Relaxed structures from a DFT study of one H2O molecule on free-standing monolayer 1H-MoS2 with one S vacancy in the upper face

They can include metastable forms, forms that only their symmetry keeps from distorting, and reference structures, such as a clean host or a free molecule. Many lattices were held, and may come from another functional. Learned potentials proposed many of the starting structures, and made any amorphous part.

A sheet (2 H, 27 Mo, 1 O and 53 S atoms), relaxed in r2SCAN+rVV10:
83
Lattice="14.2902 8.2505 0 -14.2902 8.2505 0 0 0 17" pbc="T T F"
S 0.002 0.001 5.715
S -1.603 2.733 5.772
S 1.602 2.734 5.771
S -4.768 2.752 5.826
S 4.766 2.752 5.825
S -9.529 5.502 5.816
S -6.353 5.503 5.834
S -3.179 5.497 5.828
S -0.001 5.5 5.815
S 3.178 5.497 5.828
S 6.351 5.503 5.834
S 9.527 5.502 5.816
S -11.122 8.273 5.772
S -7.942 8.256 5.829
S -4.765 8.251 5.84
S -1.59 8.25 5.833
S 1.589 8.25 5.833
S 4.763 8.251 5.84
S 7.94 8.257 5.83
S 11.121 8.273 5.774
S -6.351 11 5.834
S -3.172 11.001 5.829
S -0.001 10.998 5.826
S 3.17 11.001 5.828
S 6.349 11.001 5.834
S -1.567 13.747 5.774
S 1.565 13.747 5.772
Mo -1.537 0.889 7.29
Mo 1.539 0.89 7.29
Mo 0 3.628 7.338
Mo -11.15 6.438 7.339
Mo 11.148 6.437 7.339
Mo 0 14.725 7.29
Mo -3.166 3.649 7.375
Mo 3.164 3.65 7.375
Mo -6.352 3.668 7.391
Mo 6.349 3.667 7.39
Mo -7.95 6.422 7.385
Mo -4.763 6.413 7.395
Mo -1.587 6.407 7.384
Mo 1.586 6.407 7.384
Mo 4.761 6.413 7.394
Mo 7.948 6.423 7.385
Mo -9.549 9.168 7.375
Mo -6.357 9.168 7.395
Mo -3.173 9.171 7.395
Mo -0.001 9.168 7.39
Mo 3.171 9.172 7.394
Mo 6.355 9.169 7.395
Mo 9.547 9.169 7.377
Mo -4.756 11.924 7.385
Mo -1.578 11.935 7.376
Mo 1.576 11.936 7.374
Mo 4.754 11.925 7.385
S -4.751 2.744 8.942
S -1.539 2.669 8.896
S 1.54 2.668 8.896
S 4.748 2.743 8.941
S -9.568 5.524 8.924
S -6.361 5.503 8.949
S -3.166 5.479 8.944
S 0 5.455 8.923
S 3.164 5.479 8.944
S 6.359 5.502 8.949
S 9.565 5.523 8.924
S -1.585 8.242 8.948
S 1.584 8.243 8.948
S -11.211 8.251 8.897
S -7.965 8.253 8.945
S 7.962 8.253 8.946
S 11.21 8.25 8.896
S -6.347 11.008 8.949
S -3.163 11.02 8.945
S 0 11.016 8.941
S 3.161 11.022 8.944
S 6.344 11.009 8.949
S -1.541 13.833 8.896
S 1.54 13.833 8.896
S -4.764 8.251 8.953
S 4.762 8.251 8.953
H 0.01 16.474 9.96
O -14.137 8.218 10.918
H 13.61 7.898 11.285

A sheet (2 H, 27 Mo, 1 O and 53 S atoms), relaxed in r2SCAN+rVV10:
83
Lattice="14.2902 8.2505 0 -14.2902 8.2505 0 0 0 17" pbc="T T F"
S -0.004 0.003 5.881
S -1.607 2.735 5.948
S 1.599 2.737 5.948
S -11.123 8.274 5.946
S 11.12 8.276 5.947
S -1.568 13.75 5.947
S 1.563 13.748 5.948
S -4.77 2.755 6.001
S 4.764 2.756 6.002
S -9.527 5.502 5.991
S -6.353 5.505 6.011
S -3.182 5.5 6.005
S -0.004 5.505 5.991
S 3.176 5.499 6.006
S 6.348 5.505 6.012
S 9.524 5.504 5.991
S -7.943 8.259 6.005
S -4.766 8.254 6.018
S -1.592 8.254 6.011
S 1.587 8.253 6.012
S 4.761 8.253 6.019
S 7.937 8.258 6.005
S -6.352 11.003 6.011
S -3.174 11.004 6.005
S -0.002 10.999 6.003
S 3.168 11.002 6.007
S 6.347 11.002 6.011
Mo -1.537 0.888 7.464
Mo 1.531 0.886 7.458
Mo -0.005 3.632 7.512
Mo -11.148 6.438 7.512
Mo 11.145 6.441 7.513
Mo 9.545 9.171 7.55
Mo -0.002 14.734 7.46
Mo -6.353 3.669 7.567
Mo -3.169 3.652 7.551
Mo 3.164 3.652 7.551
Mo 6.348 3.67 7.568
Mo -7.95 6.425 7.561
Mo -4.764 6.416 7.572
Mo -1.59 6.41 7.561
Mo 1.584 6.409 7.562
Mo 4.759 6.415 7.573
Mo 7.946 6.425 7.562
Mo -9.55 9.171 7.551
Mo -6.359 9.172 7.572
Mo -3.175 9.175 7.572
Mo -0.003 9.171 7.569
Mo 3.17 9.174 7.573
Mo 6.354 9.171 7.572
Mo -4.757 11.928 7.561
Mo -1.579 11.938 7.55
Mo 1.574 11.937 7.553
Mo 4.753 11.926 7.562
S -4.752 2.744 9.118
S -1.542 2.667 9.069
S 1.533 2.667 9.067
S 4.747 2.745 9.118
S -9.566 5.525 9.099
S -6.362 5.505 9.125
S -3.168 5.481 9.121
S -0.004 5.458 9.099
S 3.162 5.481 9.122
S 6.358 5.505 9.126
S 9.564 5.527 9.099
S -1.589 8.246 9.126
S 1.582 8.244 9.126
S -11.216 8.251 9.068
S -7.966 8.256 9.121
S -4.766 8.254 9.131
S 4.761 8.253 9.132
S 7.962 8.255 9.121
S 11.21 8.255 9.069
S -6.347 11.011 9.126
S -3.164 11.026 9.121
S -0.004 11.02 9.118
S 3.16 11.023 9.123
S 6.344 11.01 9.126
S -1.541 13.841 9.067
S 1.538 13.841 9.069
H 0.414 15.739 11.017
H 0.379 0.766 11.06
O 14.101 8.237 11.119

A sheet (2 H, 27 Mo, 1 O and 53 S atoms), relaxed in r2SCAN+rVV10:
83
Lattice="14.2902 8.2505 0 -14.2902 8.2505 0 0 0 17" pbc="T T F"
S 0.003 0.003 5.676
S -1.598 2.734 5.743
S 1.608 2.736 5.742
S -11.115 8.275 5.741
S 11.128 8.277 5.742
S -1.562 13.749 5.74
S 1.574 13.747 5.741
S -4.761 2.755 5.796
S 4.774 2.756 5.797
S -9.518 5.501 5.786
S -6.344 5.505 5.806
S -3.172 5.501 5.801
S 0.005 5.504 5.787
S 3.184 5.5 5.801
S 6.356 5.505 5.807
S 9.531 5.504 5.787
S -7.934 8.259 5.801
S -4.757 8.254 5.813
S -1.583 8.253 5.807
S 1.595 8.253 5.807
S 4.769 8.253 5.814
S 7.946 8.258 5.801
S -6.343 11.003 5.806
S -3.165 11.003 5.801
S 0.007 10.999 5.798
S 3.177 11.002 5.802
S 6.356 11.001 5.806
Mo -1.53 0.887 7.26
Mo 0.004 3.631 7.308
Mo -3.16 3.652 7.346
Mo 3.172 3.651 7.345
Mo -11.139 6.439 7.306
Mo 11.153 6.441 7.307
Mo -12.751 9.136 7.254
Mo -9.541 9.171 7.346
Mo 9.554 9.171 7.346
Mo -1.571 11.939 7.345
Mo 1.583 11.937 7.347
Mo 0.006 14.732 7.252
Mo -6.344 3.669 7.362
Mo 6.357 3.67 7.363
Mo -7.942 6.424 7.356
Mo -4.755 6.416 7.367
Mo -1.581 6.41 7.357
Mo 1.592 6.409 7.357
Mo 4.767 6.415 7.368
Mo 7.954 6.424 7.357
Mo -6.35 9.172 7.368
Mo -3.166 9.175 7.368
Mo 0.006 9.171 7.364
Mo 3.178 9.174 7.369
Mo 6.362 9.17 7.368
Mo -4.749 11.928 7.357
Mo 4.761 11.926 7.357
S -4.743 2.745 8.912
S -1.536 2.667 8.863
S 1.543 2.666 8.861
S 4.755 2.745 8.912
S -9.558 5.526 8.893
S -6.353 5.505 8.92
S -3.159 5.481 8.917
S 0.005 5.457 8.895
S 3.17 5.48 8.917
S 6.366 5.505 8.922
S 9.572 5.527 8.895
S -1.579 8.245 8.922
S 1.59 8.244 8.922
S -11.207 8.252 8.863
S -7.957 8.255 8.916
S -4.757 8.254 8.926
S 4.769 8.253 8.927
S 7.97 8.255 8.918
S 11.218 8.254 8.865
S -6.339 11.011 8.921
S -3.155 11.026 8.917
S 0.005 11.02 8.913
S 3.168 11.024 8.918
S 6.352 11.01 8.921
S -1.533 13.843 8.862
S 1.547 13.842 8.863
H 0.415 15.887 10.54
O -0.157 0.106 10.839
H 0.429 0.702 11.324
